Relaxed point defects in Sc3Co4Al8 (Fm-3m)

Each is one defect in a periodic cell, named by the atoms that it adds and removes. Nearby atoms may have rearranged, and its site needn't be the most stable one. Unless it was free, the lattice is the bulk crystal's, which may come from another functional.

One Co vacancy (Al32Co15Sc12, net moment 3.9 μB), relaxed in r2SCAN:
59
Lattice="-6.0161 -6.0161 0 6.0161 -6.0161 0 0 0 12.0323" pbc="T T T"
Sc 0 -9.541 0
Sc -3.525 -6.016 0
Co 0 -6.016 0
Sc 3.525 -6.016 0
Co -3.008 -3.008 0
Co 3.008 -3.008 0
Sc 0 -2.491 0
Al -1.429 -7.446 1.436
Al 1.429 -7.446 1.436
Al -1.429 -4.587 1.436
Al 1.429 -4.587 1.436
Al -4.004 -4.004 2.002
Al 4.004 -4.004 2.002
Al -2.012 -2.012 2.002
Al 2.012 -2.012 2.002
Sc 0 0 2.492
Co 0 -9.052 2.967
Co -3.036 -6.016 2.967
Co 3.036 -6.016 2.967
Co 0 -2.98 2.967
Sc 0 -6.016 3.517
Al -1.987 -8.004 4.018
Al 1.987 -8.004 4.018
Al -1.987 -4.029 4.018
Al 1.987 -4.029 4.018
Al -4.575 -4.575 4.583
Al 4.575 -4.575 4.583
Al -1.441 -1.441 4.583
Al 1.441 -1.441 4.583
Sc 0 -8.517 6.016
Sc -2.501 -6.016 6.016
Co 0 -6.016 6.016
Sc 2.501 -6.016 6.016
Sc 0 -3.515 6.016
Co -3.008 -3.008 6.016
Co 3.008 -3.008 6.016
Co 0 0 6.016
Al -4.575 -4.575 7.449
Al 4.575 -4.575 7.449
Al -1.441 -1.441 7.449
Al 1.441 -1.441 7.449
Al -1.987 -8.004 8.014
Al 1.987 -8.004 8.014
Al -1.987 -4.029 8.014
Al 1.987 -4.029 8.014
Sc 0 -6.016 8.515
Co 0 -9.052 9.065
Co -3.036 -6.016 9.065
Co 3.036 -6.016 9.065
Co 0 -2.98 9.065
Sc 0 0 9.54
Al -4.004 -4.004 10.031
Al 4.004 -4.004 10.031
Al -2.012 -2.012 10.031
Al 2.012 -2.012 10.031
Al -1.429 -7.446 10.597
Al 1.429 -7.446 10.597
Al -1.429 -4.587 10.597
Al 1.429 -4.587 10.597
